Relaxed crystal structures

Bi2SbTe5 (P4/mmm), relaxed in r2SCAN+rVV10:
{"group": "P4/mmm", "cell": {"a": 6.369, "c": 6.351}, "sites": [["Bi", "1a", 0, 0, 0], ["Bi", "1d", 0.5, 0.5, 0.5], ["Sb", "1b", 0, 0, 0.5], ["Te", "1c", 0.5, 0.5, 0], ["Te", "2e", 0, 0.5, 0.5], ["Te", "2f", 0, 0.5, 0]]}

Bi2SbTe5 (R-3m), relaxed in r2SCAN+rVV10:
{"group": "R-3m", "cell": {"a": 4.312, "c": 100.165}, "sites": [["Te", "3a", 0, 0, 0], ["Te", "6c", 0, 0, 0.6897], ["Bi", "6c", 0, 0, 0.3745], ["Te", "6c", 0, 0, 0.0624], ["Bi", "6c", 0, 0, 0.7497], ["Te", "6c", 0, 0, 0.4341], ["Te", "6c", 0, 0, 0.1302], ["Sb", "6c", 0, 0, 0.8137], ["Te", "3b", 0, 0, 0.5]]}

Bi2SbTe5 (P-3m1), relaxed in r2SCAN+rVV10:
{"group": "P-3m1", "cell": {"a": 4.351, "c": 100.126}, "sites": [["Te", "1a", 0, 0, 0], ["Te", "2d", "1/3", "2/3", 0.0175], ["Te", "2d", "2/3", "1/3", 0.046], ["Bi", "2c", 0, 0, 0.0634], ["Te", "2d", "1/3", "2/3", 0.084], ["Bi", "2d", "2/3", "1/3", 0.1046], ["Te", "2c", 0, 0, 0.1219], ["Te", "2d", "1/3", "2/3", 0.1517], ["Bi", "2d", "2/3", "1/3", 0.1691], ["Te", "2c", 0, 0, 0.1896], ["Bi", "2d", "1/3", "2/3", 0.2102], ["Te", "2d", "2/3", "1/3", 0.2275], ["Te", "2c", 0, 0, 0.2574], ["Bi", "2d", "1/3", "2/3", 0.2747], ["Te", "2d", "2/3", "1/3", 0.2953], ["Bi", "2c", 0, 0, 0.3159], ["Te", "2d", "1/3", "2/3", 0.3332], ["Te", "2d", "2/3", "1/3", 0.3626], ["Sb", "2c", 0, 0, 0.3793], ["Te", "2d", "1/3", "2/3", 0.3988], ["Sb", "2d", "2/3", "1/3", 0.4182], ["Te", "2c", 0, 0, 0.4349], ["Te", "2d", "1/3", "2/3", 0.4638], ["Sb", "2d", "2/3", "1/3", 0.4805], ["Te", "1b", 0, 0, 0.5]]}

Bi2SbTe5 (C2/m), relaxed in r2SCAN+rVV10:
{"group": "C2/m", "cell": {"a": 7.539, "b": 4.355, "c": 66.907, "beta": 88.73}, "sites": [["Te", "4i", 0.2431, 0, 0.0134], ["Te", "4i", 0.7523, 0, 0.0547], ["Bi", "4i", 1.0803, 0, 0.0806], ["Te", "4i", 0.4081, 0, 0.1114], ["Bi", "4i", 0.7358, 0, 0.1422], ["Te", "4i", 1.0642, 0, 0.1681], ["Te", "4i", 0.389, 0, 0.2129], ["Bi", "4i", 0.7173, 0, 0.2388], ["Te", "4i", 1.0447, 0, 0.2695], ["Bi", "4i", 0.372, 0, 0.3003], ["Te", "4i", 0.7004, 0, 0.3262], ["Te", "4i", 1.0251, 0, 0.3703], ["Sb", "4i", 0.3536, 0, 0.3952], ["Te", "4i", 0.6813, 0, 0.4243], ["Sb", "4i", 1.009, 0, 0.4535], ["Te", "4i", 0.3375, 0, 0.4784]]}

Bi2SbTe5 (R3m), relaxed in r2SCAN+rVV10:
{"group": "R3m", "cell": {"a": 8.747, "c": 61.915}, "sites": [["Te", "3a", 0, 0, 0], ["Te", "9b", 0.4973, 0.5027, 0.0002], ["Te", "3a", 0, 0, 0.694], ["Sb", "9b", 0.5001, 0.4999, 0.6933], ["Te", "3a", 0, 0, 0.3913], ["Te", "9b", 0.5018, 0.4982, 0.3915], ["Sb", "3a", 0, 0, 0.0903], ["Bi", "9b", 0.5004, 0.4996, 0.0907], ["Te", "3a", 0, 0, 0.7856], ["Te", "9b", 0.4958, 0.5042, 0.7845], ["Te", "3a", 0, 0, 0.4984], ["Te", "9b", 0.5038, 0.4962, 0.4991], ["Sb", "3a", 0, 0, 0.1924], ["Bi", "9b", 0.4989, 0.5011, 0.1934], ["Te", "3a", 0, 0, 0.8928], ["Te", "9b", 0.4987, 0.5013, 0.8924], ["Bi", "3a", 0, 0, 0.5911], ["Bi", "9b", 0.4997, 0.5003, 0.5925], ["Te", "3a", 0, 0, 0.2874], ["Te", "9b", 0.4991, 0.5009, 0.2866]]}

Bi2SbTe5 (C2/m), relaxed in r2SCAN+rVV10:
{"group": "C2/m", "cell": {"a": 21.137, "b": 4.375, "c": 13.051, "beta": 113.83}, "sites": [["Bi", "4i", 0.1103, 0, 0.2203], ["Bi", "4i", 0.2243, 0, 0.8435], ["Sb", "4i", 0.3481, 0, 0.4671], ["Te", "4i", 0.0557, 0, 0.4078], ["Te", "4i", 0.166, 0, 0.0286], ["Te", "4i", 0.275, 0, 0.6507], ["Te", "4i", 0.3882, 0, 0.2834], ["Te", "4i", 0.4965, 0, 0.1042]]}
